Relaxed point defects in KNbS2 (P63/mmc)

Each is one defect in a periodic cell, named by the atoms that it adds and removes. Nearby atoms may have rearranged, and its site needn't be the most stable one. Unless it was free, the lattice is the bulk crystal's, which may come from another functional.

One interstitial S atom (K18Nb18S37, charge +1, atomic moments summing to 0.8 μB), loosely relaxed in r2SCAN:
73
Lattice="10.4339 0 0 5.217 9.0361 0 0 0 15.3328" pbc="T T T"
K 3.454 0.034 0.024
K 6.979 0.033 0.024
K 10.436 6.06 0.022
S 9.426 2.047 2.085
S 11.448 2.062 2.097
S 5.216 5.008 2.335
S 8.638 5.031 2.301
S 12.224 5.041 2.306
S 3.635 1.962 2.398
S 6.794 1.962 2.395
S 6.988 7.962 2.374
S 10.425 7.99 2.376
S 13.867 7.964 2.37
Nb 10.43 3.963 3.699
Nb 3.523 4 3.885
Nb 6.915 3.998 3.884
Nb 5.214 6.997 3.88
Nb 8.702 6.951 3.89
Nb 12.158 6.964 3.892
Nb 1.934 0.849 3.956
Nb 5.218 0.922 3.978
Nb 8.504 0.858 3.954
S 10.429 1.926 5.234
S 12.122 4.918 5.344
S 8.733 4.917 5.353
S 5.216 5.009 5.412
S 3.52 2.006 5.477
S 6.91 2.004 5.479
S 6.974 7.912 5.453
S 10.425 7.919 5.454
S 13.886 7.918 5.452
K 10.435 0.023 7.656
K 8.745 2.972 7.67
K 12.129 2.975 7.668
K 6.991 5.975 7.715
K 10.435 5.984 7.719
K 13.878 5.976 7.708
K 8.704 9.029 7.724
K 12.163 9.027 7.723
K 5.22 3.029 7.753
S 3.461 4.022 9.944
S 6.985 4.02 9.944
S 5.222 7.091 9.929
S 1.743 1.032 9.974
S 5.221 1.018 9.991
S 8.701 1.031 9.973
S 10.44 4.033 9.966
S 8.71 7.061 9.977
S 12.17 7.061 9.977
Nb 5.219 5.074 11.415
Nb 3.484 2.03 11.496
Nb 6.952 2.029 11.496
Nb 10.435 2.032 11.496
Nb 8.688 5.056 11.477
Nb 12.185 5.055 11.477
Nb 6.961 8.06 11.488
Nb 10.436 8.055 11.515
Nb 13.912 8.059 11.488
S 1.746 1.024 13.022
S 5.222 1.033 13.045
S 8.697 1.023 13.021
S 3.556 4.094 12.954
S 6.889 4.094 12.953
S 10.439 4.087 12.974
S 5.222 7.057 12.992
S 8.693 7.054 13.035
S 12.186 7.053 13.035
K 8.59 3.211 15.005
K 12.284 3.215 15.006
K 10.437 0.025 15.315
K 5.218 3.043 15.308
K 3.515 6.076 15.31
K 6.924 6.076 15.307

One interstitial S atom (K18Nb18S37, charge -1, atomic moments summing to 0.7 μB), relaxed in r2SCAN:
73
Lattice="10.4339 0 0 5.217 9.0361 0 0 0 15.3328" pbc="T T T"
K 5.22 2.855 0.023
K 7.021 5.923 0.03
K 13.85 5.927 0.028
K 10.436 6.119 0.009
K 8.388 8.939 0.055
K 12.486 8.941 0.051
K 2.037 3.264 0.17
K 8.405 3.269 0.181
S 3.473 1.975 2.381
S 6.955 1.972 2.382
S 10.431 2.046 2.434
S 5.214 5.005 2.363
S 8.719 5.073 2.417
S 12.141 5.07 2.413
S 10.429 8.055 2.365
S 6.937 8.014 2.47
S 13.924 8.009 2.47
Nb 1.734 1 3.934
Nb 5.216 1.004 3.913
Nb 8.7 0.997 3.934
Nb 3.476 4.013 3.898
Nb 6.957 4.011 3.898
Nb 10.433 4.037 3.946
Nb 5.218 7.01 3.949
Nb 8.697 7.056 3.946
Nb 12.168 7.055 3.945
S 3.477 2.011 5.433
S 6.952 2.009 5.433
S 5.213 4.98 5.429
S 8.677 5.024 5.443
S 12.183 5.024 5.441
S 10.429 2.016 5.454
S 6.947 8.032 5.473
S 13.913 8.028 5.473
S 10.431 8.052 5.45
K 10.434 0.015 7.688
K 5.22 2.986 7.705
K 8.697 3.021 7.686
K 12.173 3.02 7.686
K 3.484 6.008 7.68
K 6.95 6.01 7.677
K 10.434 6.011 7.669
K 8.693 9.017 7.69
K 12.177 9.016 7.691
S 1.757 1.006 9.914
S 5.222 0.958 9.934
S 8.687 1.007 9.912
S 3.478 4.015 9.946
S 6.97 4.016 9.943
S 5.222 7.02 9.894
S 8.714 6.985 9.948
S 12.162 6.983 9.948
S 10.44 4.016 9.972
Nb 3.513 1.991 11.439
Nb 6.924 1.993 11.437
Nb 10.436 1.992 11.442
Nb 5.222 5.022 11.442
Nb 6.961 8.011 11.425
Nb 13.908 8.012 11.423
Nb 8.698 4.993 11.497
Nb 12.176 4.991 11.498
Nb 10.435 7.993 11.475
S 1.811 0.994 12.905
S 8.632 0.995 12.902
S 5.22 7.053 12.896
S 5.224 0.953 13.015
S 3.521 3.988 12.991
S 6.927 3.989 12.991
S 8.683 7.016 13.001
S 12.195 7.015 12.999
S 10.439 3.976 13.061
K 10.434 1.534 14.952
S 5.223 7.978 15.288

K in place of one Nb atom (K19Nb17S36, charge -2, atomic moments summing to 1.6 μB), relaxed in r2SCAN:
72
Lattice="10.4339 0 0 5.217 9.0361 0 0 0 15.3328" pbc="T T T"
K 10.434 6.102 0.075
K 8.76 8.999 0.073
K 12.118 9.006 0.066
S 3.468 2.019 2.299
S 6.957 2.02 2.298
S 10.429 2.005 2.298
S 5.211 5.017 2.293
S 8.68 5.005 2.299
S 12.177 5.005 2.299
S 6.936 8.027 2.299
S 10.432 8.032 2.343
S 13.923 8.027 2.298
Nb 1.735 1.006 3.832
Nb 5.216 1.025 3.832
Nb 8.697 1.006 3.832
Nb 3.478 4.017 3.832
Nb 6.95 4.019 3.832
Nb 10.433 4.013 3.832
Nb 5.215 7.023 3.832
Nb 8.679 7.02 3.832
Nb 12.189 7.019 3.832
S 10.432 8.031 5.321
S 3.467 2.019 5.366
S 6.957 2.019 5.366
S 10.429 2.005 5.367
S 5.211 5.017 5.371
S 8.681 5.005 5.365
S 12.177 5.006 5.366
S 6.936 8.027 5.366
S 13.923 8.027 5.366
K 10.434 6.102 7.59
K 8.76 8.999 7.591
K 12.118 9.005 7.599
K 5.215 3.015 7.733
K 3.477 6.024 7.733
K 6.961 6.028 7.731
K 10.434 0.031 7.779
K 8.72 2.999 7.778
K 12.147 2.998 7.774
S 1.968 0.877 9.867
S 8.485 0.886 9.881
S 5.227 0.969 9.928
S 10.436 4.283 9.865
S 8.721 7.047 9.941
S 12.148 7.057 9.932
S 3.458 4.006 9.996
S 6.966 4.016 9.991
S 5.22 7.036 9.989
Nb 3.58 1.929 11.499
Nb 6.86 1.957 11.499
K 10.448 2.019 11.498
Nb 5.212 5.017 11.498
Nb 8.689 5.128 11.499
Nb 12.154 5.148 11.498
Nb 7.039 7.972 11.498
Nb 10.433 8.034 11.499
Nb 13.827 7.975 11.498
S 3.458 4.006 13.001
S 6.966 4.016 13.006
S 5.22 7.036 13.008
S 1.968 0.877 13.13
S 8.485 0.885 13.116
S 5.227 0.969 13.069
S 10.436 4.283 13.132
S 8.721 7.047 13.056
S 12.148 7.057 13.065
K 10.434 0.03 15.218
K 8.72 2.999 15.218
K 12.147 2.998 15.223
K 5.215 3.016 15.264
K 6.961 6.028 15.266
K 13.911 6.024 15.264

K in place of one Nb atom (K19Nb17S36, charge -4), relaxed in r2SCAN:
72
Lattice="10.4339 0 0 5.217 9.0361 0 0 0 15.3328" pbc="T T T"
K 10.433 6.102 0.036
K 8.762 8.996 0.035
K 12.105 8.998 0.045
S 3.47 2.016 2.297
S 6.956 2.017 2.298
S 10.43 2.007 2.298
S 5.211 5.017 2.291
S 8.679 5.005 2.297
S 12.177 5.008 2.296
S 6.936 8.027 2.298
S 10.427 8.028 2.341
S 13.921 8.028 2.297
Nb 1.738 1.007 3.832
Nb 5.217 1.024 3.832
Nb 8.699 1.008 3.832
Nb 3.481 4.018 3.832
Nb 6.949 4.018 3.832
Nb 10.434 4.016 3.832
Nb 5.215 7.022 3.832
Nb 8.676 7.018 3.832
Nb 12.19 7.02 3.832
S 10.428 8.027 5.323
S 3.469 2.017 5.368
S 6.957 2.017 5.367
S 10.43 2.006 5.366
S 5.211 5.016 5.374
S 8.68 5.005 5.367
S 12.177 5.008 5.367
S 6.935 8.026 5.367
S 13.921 8.027 5.366
K 10.432 6.103 7.63
K 8.762 8.996 7.627
K 12.106 8.997 7.62
K 10.434 0.031 7.797
K 5.221 3.012 7.764
K 8.719 3 7.797
K 12.155 3.004 7.796
K 6.965 6.031 7.762
K 13.912 6.031 7.764
S 1.94 0.892 9.86
S 8.495 0.89 9.853
S 5.222 0.983 9.935
S 10.435 4.247 9.862
S 12.154 7.044 9.94
S 3.478 4.018 9.981
S 6.965 4.021 9.983
S 5.223 7.037 9.984
S 8.719 7.044 9.955
Nb 3.559 1.967 11.499
Nb 6.867 1.973 11.499
K 10.426 2.001 11.498
Nb 5.218 5.022 11.498
Nb 8.694 5.102 11.498
Nb 12.174 5.107 11.499
Nb 7.026 7.99 11.499
Nb 10.437 8.036 11.499
Nb 13.836 7.973 11.499
S 3.478 4.018 13.016
S 6.965 4.021 13.014
S 5.223 7.038 13.014
S 8.719 7.044 13.042
S 1.939 0.893 13.136
S 8.495 0.89 13.144
S 5.221 0.984 13.062
S 10.435 4.247 13.135
S 12.153 7.045 13.058
K 10.435 0.03 15.201
K 5.22 3.013 15.235
K 8.718 2.999 15.2
K 12.155 3.003 15.201
K 6.965 6.032 15.235
K 13.912 6.031 15.232

K in place of one Nb atom (K19Nb17S36, charge -1, atomic moments summing to 0.8 μB), relaxed in r2SCAN:
72
Lattice="10.4339 0 0 5.217 9.0361 0 0 0 15.3328" pbc="T T T"
K 10.439 6.095 0.1
K 8.757 9.008 0.095
K 12.115 9.005 0.078
S 3.467 2.021 2.3
S 6.957 2.018 2.3
S 10.43 2.006 2.3
S 5.213 5.018 2.296
S 8.681 5.005 2.301
S 12.179 5.004 2.301
S 6.937 8.027 2.301
S 10.433 8.033 2.345
S 13.921 8.028 2.3
Nb 1.735 1.006 3.832
Nb 5.216 1.026 3.832
Nb 8.698 1.007 3.832
Nb 3.48 4.018 3.832
Nb 6.951 4.018 3.832
Nb 10.433 4.014 3.832
Nb 5.215 7.024 3.832
Nb 8.679 7.02 3.832
Nb 12.189 7.019 3.832
S 10.433 8.033 5.319
S 3.467 2.021 5.364
S 6.957 2.018 5.365
S 10.43 2.006 5.365
S 5.213 5.018 5.368
S 8.681 5.005 5.363
S 12.179 5.004 5.363
S 6.937 8.027 5.364
S 13.921 8.028 5.365
K 10.438 6.095 7.564
K 8.757 9.007 7.569
K 12.115 9.005 7.587
K 10.433 0.028 7.747
K 5.215 3.015 7.704
K 8.718 2.998 7.749
K 3.477 6.023 7.704
K 6.959 6.026 7.705
K 12.145 2.998 7.759
S 1.971 0.861 9.878
S 8.479 0.878 9.888
S 5.219 0.974 9.943
S 10.425 4.297 9.874
S 12.147 7.048 9.94
S 8.73 7.053 9.929
S 3.465 4.011 9.993
S 6.971 4.007 9.992
S 5.218 7.043 9.99
Nb 3.562 1.938 11.498
Nb 6.872 1.945 11.499
K 10.447 2.023 11.498
Nb 5.219 5.021 11.498
Nb 12.155 5.133 11.498
Nb 8.69 5.154 11.499
Nb 7.058 7.963 11.498
Nb 10.43 8.03 11.499
Nb 13.82 7.981 11.498
S 3.465 4.011 13.004
S 6.971 4.007 13.005
S 5.218 7.043 13.007
S 1.971 0.861 13.119
S 8.479 0.878 13.109
S 5.219 0.974 13.054
S 10.425 4.297 13.123
S 12.148 7.048 13.057
S 8.73 7.053 13.068
K 10.433 0.027 15.25
K 8.718 2.998 15.248
K 12.145 2.998 15.238
K 5.216 3.016 15.293
K 3.477 6.024 15.294
K 6.96 6.026 15.292

K in place of one Nb atom (K19Nb17S36, charge -3, atomic moments summing to 0.8 μB), relaxed in r2SCAN:
72
Lattice="10.4339 0 0 5.217 9.0361 0 0 0 15.3328" pbc="T T T"
K 10.436 6.096 0.042
K 8.76 9.003 0.04
K 12.101 8.997 0.037
S 3.469 2.018 2.297
S 6.956 2.016 2.297
S 10.431 2.007 2.297
S 5.212 5.018 2.292
S 8.68 5.005 2.297
S 12.178 5.006 2.297
S 6.936 8.027 2.298
S 10.428 8.028 2.339
S 13.919 8.029 2.297
Nb 1.736 1.006 3.832
Nb 5.215 1.021 3.832
Nb 8.698 1.007 3.832
Nb 3.48 4.018 3.832
Nb 6.95 4.017 3.832
Nb 10.433 4.015 3.832
Nb 5.214 7.023 3.832
Nb 8.677 7.018 3.832
Nb 12.187 7.019 3.832
S 10.428 8.028 5.325
S 3.468 2.018 5.368
S 6.957 2.016 5.367
S 10.431 2.007 5.367
S 5.212 5.017 5.373
S 8.68 5.005 5.367
S 12.178 5.007 5.367
S 6.936 8.026 5.367
S 13.92 8.028 5.367
K 10.435 6.095 7.623
K 8.76 9.002 7.623
K 12.101 8.996 7.627
K 10.433 0.032 7.797
K 5.221 3.013 7.758
K 8.719 2.997 7.798
K 12.155 3.003 7.808
K 6.965 6.032 7.762
K 13.913 6.032 7.759
S 1.945 0.882 9.87
S 8.485 0.883 9.863
S 5.215 0.986 9.943
S 10.43 4.255 9.871
S 8.729 7.047 9.945
S 12.151 7.037 9.944
S 3.486 4.023 9.982
S 6.968 4.016 9.985
S 5.221 7.046 9.987
Nb 3.552 1.979 11.499
Nb 6.867 1.968 11.499
K 10.424 2 11.499
Nb 5.225 5.028 11.498
Nb 8.692 5.12 11.499
Nb 12.181 5.098 11.499
Nb 7.046 7.98 11.498
Nb 10.434 8.034 11.499
Nb 13.826 7.976 11.498
S 3.486 4.024 13.015
S 6.968 4.016 13.012
S 5.221 7.046 13.01
S 1.945 0.882 13.127
S 8.485 0.883 13.134
S 5.215 0.986 13.055
S 10.43 4.255 13.126
S 8.728 7.048 13.052
S 12.151 7.038 13.053
K 10.433 0.032 15.201
K 5.221 3.014 15.239
K 8.719 2.997 15.198
K 12.155 3.003 15.189
K 6.965 6.032 15.235
K 13.912 6.032 15.238

K in place of one S atom (K19Nb18S35, charge +1), relaxed in r2SCAN:
72
Lattice="10.4339 0 0 5.217 9.0361 0 0 0 15.3328" pbc="T T T"
K 10.432 6.04 0.019
K 8.71 9.024 0.02
K 12.152 9.023 0.025
K 5.215 2.983 0.104
K 6.978 6.035 0.098
K 13.887 6.035 0.104
K 10.475 2.027 1.458
S 3.358 1.998 2.33
S 7.055 2 2.333
S 8.745 4.921 2.334
S 12.106 4.918 2.329
S 5.213 5.016 2.346
S 10.42 8.021 2.302
S 6.897 8.12 2.335
S 13.957 8.118 2.333
Nb 5.209 1.002 3.823
Nb 8.682 7.018 3.83
Nb 12.169 7.019 3.824
Nb 3.446 3.997 3.86
Nb 6.985 3.997 3.864
Nb 5.215 7.062 3.864
Nb 1.738 0.985 3.999
Nb 8.695 1.001 3.99
Nb 10.42 4.026 4
S 10.426 8.025 5.339
S 3.511 2.003 5.414
S 6.91 1.995 5.411
S 10.429 2.004 5.448
S 5.215 5.019 5.365
S 12.187 5.048 5.416
S 8.671 5.054 5.423
S 6.977 7.992 5.422
S 13.877 7.996 5.412
K 10.432 0.008 7.668
K 5.219 3.03 7.709
K 8.701 3.004 7.668
K 12.163 3.005 7.669
K 3.494 6.016 7.712
K 6.944 6.016 7.721
K 10.436 6.03 7.696
K 8.704 9.034 7.696
K 12.164 9.03 7.697
S 3.447 3.998 9.948
S 6.998 3.997 9.948
S 5.222 7.073 9.948
S 1.742 1.008 9.994
S 5.221 0.994 10.001
S 8.703 1.008 9.992
S 10.439 4.016 9.994
S 8.712 7.037 10.002
S 12.166 7.036 10.001
Nb 5.222 5.021 11.398
Nb 3.483 2.008 11.511
Nb 6.954 2.008 11.509
Nb 10.435 2.007 11.521
Nb 8.694 5.021 11.511
Nb 12.176 5.021 11.512
Nb 6.958 8.028 11.511
Nb 10.435 8.031 11.54
Nb 13.912 8.028 11.509
S 8.692 1.002 13.048
S 3.578 4.073 12.962
S 6.873 4.068 12.966
S 5.221 6.929 12.965
S 1.749 1.002 13.051
S 5.223 1.025 13.058
S 10.437 4.024 13.051
S 8.684 7.022 13.058
S 12.194 7.023 13.058
K 2.003 3.164 15.038
K 8.442 3.15 15.062
K 5.211 8.746 15.06

K in place of one S atom (K19Nb18S35, charge -1, atomic moments summing to 1.8 μB), loosely relaxed in r2SCAN:
72
Lattice="10.4339 0 0 5.217 9.0361 0 0 0 15.3328" pbc="T T T"
K 5.212 2.997 0.128
K 6.986 6.044 0.136
K 10.431 6.04 0.05
K 13.882 6.039 0.134
K 8.705 9.034 0.053
K 12.149 9.03 0.054
K 10.451 2.084 1.644
S 3.378 2.009 2.303
S 7.039 2.008 2.302
S 8.742 4.94 2.317
S 12.116 4.937 2.309
S 5.216 5.025 2.321
S 10.422 8.026 2.296
S 6.91 8.114 2.316
S 13.946 8.11 2.307
Nb 5.215 1.021 3.818
Nb 3.475 4.019 3.842
Nb 6.963 4.013 3.847
Nb 5.215 7.047 3.847
Nb 8.677 7.023 3.829
Nb 12.184 7.025 3.822
Nb 1.802 0.969 3.988
Nb 8.631 0.973 3.981
Nb 10.431 4.105 4.002
S 10.429 8.034 5.331
S 3.537 2.041 5.406
S 6.889 2.035 5.411
S 10.429 2.009 5.378
S 5.216 5.027 5.361
S 8.632 5.065 5.415
S 12.232 5.063 5.412
S 6.96 7.97 5.411
S 13.898 7.97 5.412
K 3.481 0.008 7.612
K 6.949 0.004 7.618
K 10.431 0.026 7.593
K 8.709 3.005 7.59
K 12.153 3.004 7.588
K 10.436 6.031 7.614
K 5.215 3.05 7.675
K 3.502 6.019 7.677
K 6.934 6.022 7.68
S 3.445 4.008 9.936
S 6.996 4.008 9.934
S 5.221 7.082 9.934
S 1.744 1.015 9.966
S 5.22 1.001 9.976
S 8.699 1.016 9.965
S 10.438 4.027 9.966
S 8.714 7.048 9.976
S 12.163 7.046 9.976
Nb 5.219 5.032 11.396
Nb 3.481 2.015 11.493
Nb 6.953 2.016 11.49
Nb 10.434 2.015 11.496
Nb 8.695 5.032 11.491
Nb 12.173 5.031 11.493
Nb 6.959 8.037 11.491
Nb 10.435 8.041 11.52
Nb 13.91 8.037 11.49
S 1.746 1.006 13.027
S 5.222 1.032 13.043
S 8.692 1.007 13.026
S 10.436 4.032 13.029
S 3.562 4.075 12.962
S 6.884 4.073 12.962
S 5.221 6.958 12.967
S 8.686 7.032 13.042
S 12.192 7.032 13.042
K 1.967 3.136 15.072
K 8.464 3.131 15.089
K 5.21 8.793 15.124

K in place of one S atom (K19Nb18S35, charge -3), loosely relaxed in r2SCAN:
72
Lattice="10.4339 0 0 5.217 9.0361 0 0 0 15.3328" pbc="T T T"
K 10.407 6.034 0.036
K 8.675 9.009 0.043
K 5.206 2.982 0.143
K 6.97 6.011 0.131
K 13.879 6.023 0.13
K 12.166 9.028 0.05
K 10.671 2.286 1.654
S 3.358 1.983 2.296
S 7.061 2.009 2.3
S 8.732 4.939 2.336
S 5.201 5.012 2.34
S 12.097 4.954 2.321
S 10.418 8.024 2.295
S 6.902 8.075 2.318
S 13.957 8.097 2.31
Nb 5.216 1.019 3.818
Nb 8.666 7.016 3.84
Nb 12.184 7.033 3.832
Nb 8.692 0.973 3.937
Nb 3.457 4.009 3.86
Nb 6.958 4.015 3.87
Nb 5.213 7.037 3.871
Nb 1.765 0.904 3.986
Nb 10.388 4.147 4.045
S 10.431 8.047 5.339
S 3.515 2.02 5.398
S 6.918 2.007 5.405
S 10.434 2.021 5.377
S 5.199 5.012 5.384
S 8.603 5.077 5.444
S 12.235 5.072 5.423
S 6.961 7.956 5.431
S 13.892 7.995 5.423
K 6.95 0.001 7.64
K 10.435 0.041 7.586
K 8.71 3.008 7.592
K 12.168 3.017 7.584
K 10.428 6.033 7.601
K 8.696 9.034 7.621
K 5.215 3.021 7.665
K 3.496 6.026 7.693
K 6.905 6.012 7.706
S 1.741 1.024 9.942
S 8.703 1.016 9.949
S 3.467 4.011 9.935
S 6.99 3.987 9.931
S 10.449 4.027 9.94
S 5.205 7.109 9.914
S 5.214 0.994 9.972
S 8.695 7.036 9.964
S 12.148 7.044 9.969
Nb 5.251 5.091 11.384
Nb 3.474 1.998 11.486
Nb 6.958 1.986 11.486
Nb 10.44 2.026 11.481
Nb 8.712 4.999 11.486
Nb 12.169 5.031 11.484
Nb 10.417 8.038 11.515
Nb 13.899 8.045 11.483
Nb 6.93 8.059 11.478
S 3.598 4.092 12.929
S 1.735 1.003 13.014
S 5.212 1.026 13.047
S 8.701 1.002 13.018
S 10.436 4.027 13.022
S 6.884 4.051 12.969
S 5.209 6.995 12.988
S 8.664 7.021 13.036
S 12.18 7.027 13.042
K 2.006 3.141 14.974
K 8.495 3.076 15.1
K 5.196 8.86 15.195

K in place of one S atom (K19Nb18S35, charge -2, atomic moments summing to 0.8 μB), loosely relaxed in r2SCAN:
72
Lattice="10.4339 0 0 5.217 9.0361 0 0 0 15.3328" pbc="T T T"
K 10.422 6.046 0.008
K 8.699 9.021 0.009
K 12.149 9.022 0.01
K 5.209 2.991 0.077
K 6.981 6.038 0.072
K 13.883 6.035 0.072
K 10.559 2.177 1.578
S 3.364 2.007 2.286
S 7.023 2.001 2.286
S 8.735 4.941 2.313
S 12.109 4.93 2.296
S 5.209 5.021 2.306
S 10.415 8.024 2.289
S 6.911 8.103 2.314
S 13.931 8.096 2.295
Nb 5.207 1.015 3.811
Nb 3.467 4.013 3.835
Nb 6.953 4.001 3.837
Nb 5.202 7.041 3.838
Nb 8.678 7.023 3.83
Nb 12.173 7.022 3.816
Nb 1.792 0.975 3.986
Nb 8.643 0.984 3.951
Nb 10.428 4.095 4.008
S 10.424 8.034 5.336
S 3.531 2.036 5.405
S 6.894 2.022 5.397
S 10.423 2.005 5.391
S 5.209 5.019 5.354
S 8.618 5.056 5.418
S 12.229 5.061 5.414
S 6.946 7.965 5.412
S 13.893 7.981 5.398
K 10.43 0.026 7.64
K 8.705 3.006 7.641
K 12.158 3.01 7.641
K 3.476 0.007 7.659
K 6.949 0.003 7.665
K 5.223 3.035 7.696
K 3.504 6.033 7.705
K 6.926 6.019 7.72
K 10.431 6.031 7.653
S 3.469 4.019 9.938
S 6.994 4.002 9.946
S 5.219 7.089 9.948
S 1.74 1.016 9.98
S 5.217 1.003 9.991
S 8.707 1.019 9.976
S 10.439 4.024 9.981
S 8.724 7.049 9.981
S 12.159 7.039 9.988
Nb 5.24 5.05 11.402
Nb 3.474 2.025 11.503
Nb 6.955 2.008 11.504
Nb 10.437 2.017 11.505
Nb 8.689 5.031 11.5
Nb 12.181 5.02 11.502
Nb 6.96 8.028 11.499
Nb 10.438 8.043 11.526
Nb 13.902 8.037 11.501
S 3.594 4.092 12.949
S 1.739 0.998 13.03
S 5.215 1.029 13.046
S 8.705 1.009 13.035
S 10.43 4.03 13.035
S 6.888 4.066 12.969
S 5.221 6.975 12.978
S 8.699 7.036 13.044
S 12.183 7.025 13.043
K 2.009 3.151 14.994
K 8.456 3.109 15.094
K 5.196 8.811 15.145

Nb in place of one K atom (K17Nb19S36, charge +2, atomic moments summing to 1.5 μB), loosely relaxed in r2SCAN:
72
Lattice="10.4339 0 0 5.217 9.0361 0 0 0 15.3328" pbc="T T T"
K 10.43 6.02 0.042
K 5.216 3.011 0.056
K 8.735 2.955 0.097
K 12.131 2.961 0.1
K 6.923 6.093 0.096
K 13.939 6.094 0.099
K 8.63 9.023 0.102
K 12.242 9.021 0.102
S 3.476 2.005 2.348
S 6.951 2.005 2.349
S 5.214 5.015 2.348
S 8.684 5.013 2.329
S 12.177 5.014 2.329
S 10.432 8.035 2.33
S 10.431 1.956 2.352
S 6.91 8.054 2.354
S 13.953 8.054 2.356
Nb 10.438 4.002 3.839
Nb 8.684 7.039 3.84
Nb 12.191 7.038 3.84
Nb 1.737 1.003 3.866
Nb 5.218 1.006 3.858
Nb 8.701 1.005 3.868
Nb 3.481 4.016 3.858
Nb 6.956 4.016 3.857
Nb 5.22 7.033 3.868
S 3.478 2.006 5.379
S 6.947 2.006 5.379
S 10.432 2.011 5.382
S 5.213 5.011 5.379
S 8.697 5.02 5.354
S 12.163 5.021 5.355
S 6.958 8.028 5.382
S 10.431 8.02 5.356
S 13.907 8.028 5.383
K 0.003 0.004 7.639
K 8.693 3.019 7.632
K 12.168 3.022 7.637
K 6.96 6.021 7.633
K 10.428 6.018 7.633
K 13.903 6.024 7.635
K 8.701 9.026 7.638
K 12.169 9.026 7.636
K 5.212 3.008 7.652
S 1.756 1.016 9.962
S 5.226 0.986 9.962
S 8.695 1.016 9.955
S 3.467 4.036 9.96
S 6.973 4.029 9.957
S 10.432 4.031 9.986
S 5.224 7.027 9.952
S 8.71 7.018 9.984
S 12.154 7.017 9.983
Nb 3.529 2.04 11.488
Nb 6.914 2.044 11.485
Nb 10.433 2.01 11.488
Nb 5.225 4.969 11.484
Nb 8.701 5.023 11.507
Nb 12.163 5.019 11.505
Nb 6.961 8.027 11.484
Nb 10.429 8.024 11.505
Nb 13.902 8.027 11.477
S 5.224 1.005 13.03
S 1.855 1.066 12.969
S 8.585 1.054 12.97
S 3.481 4.026 13.032
S 6.964 4.025 13.038
S 10.437 4.016 13.034
S 5.209 6.918 12.968
S 8.698 7.031 13.033
S 12.172 7.029 13.028
Nb 0.013 0.019 13.932

Nb in place of one K atom (K17Nb19S36, charge -2), loosely relaxed in r2SCAN:
72
Lattice="10.4339 0 0 5.217 9.0361 0 0 0 15.3328" pbc="T T T"
Nb 10.245 0.204 0.017
K 5.218 3.014 0.003
K 12.161 3.008 0
K 6.89 6.141 0.001
K 13.947 6.112 -0.002
S 10.397 1.774 2.145
S 14.066 8.144 2.204
S 3.483 2.003 2.3
S 6.951 2.007 2.314
S 5.219 5.016 2.305
S 8.678 5.02 2.284
S 12.19 5.016 2.262
S 6.91 8.037 2.293
S 10.426 8.043 2.283
Nb 10.446 3.977 3.75
Nb 1.742 0.998 3.822
Nb 5.223 1.004 3.837
Nb 3.481 4.016 3.822
Nb 6.953 4.009 3.837
Nb 5.228 7.022 3.842
Nb 8.698 7.034 3.816
Nb 12.203 7.05 3.763
Nb 8.686 1.017 3.857
S 10.446 2.015 5.327
S 8.729 5 5.333
S 12.151 5.028 5.308
S 10.457 8.007 5.34
S 13.905 8.02 5.345
S 3.474 2.005 5.365
S 6.944 2.01 5.386
S 5.213 5.01 5.372
S 6.967 8.027 5.369
K 1.747 3.023 7.649
K 3.508 0.002 7.665
K 6.955 0.003 7.678
K 10.43 0.003 7.663
K 5.216 3.011 7.672
K 8.704 2.997 7.668
K 6.976 5.994 7.663
K 10.444 6.021 7.655
K 13.9 6.006 7.654
S 10.444 4.02 9.947
S 1.753 1.005 9.968
S 5.233 1.03 10.009
S 8.689 1 10.015
S 3.496 3.996 9.983
S 6.961 3.98 9.998
S 5.22 7.015 9.961
S 8.715 7.024 9.951
S 12.187 7.032 9.961
Nb 3.456 1.993 11.543
Nb 10.437 2.011 11.487
Nb 5.217 5.022 11.515
Nb 8.709 5.015 11.493
Nb 12.178 5.013 11.49
Nb 6.964 8.017 11.478
Nb 10.442 8.03 11.5
Nb 13.925 8.024 11.51
Nb 6.984 1.975 11.58
S 3.475 4.025 13.042
S 6.969 4.031 13.047
S 10.444 4.021 13.017
S 8.704 7.027 13.017
S 12.177 7.019 13.026
S 5.25 7.085 13.045
S 1.633 0.939 13.082
S 5.21 0.989 13.06
S 8.94 0.898 13.222
K 3.348 0.012 15.331
K 6.916 0.003 15.324
K 8.657 3.079 15.331
K 10.43 6.028 15.325
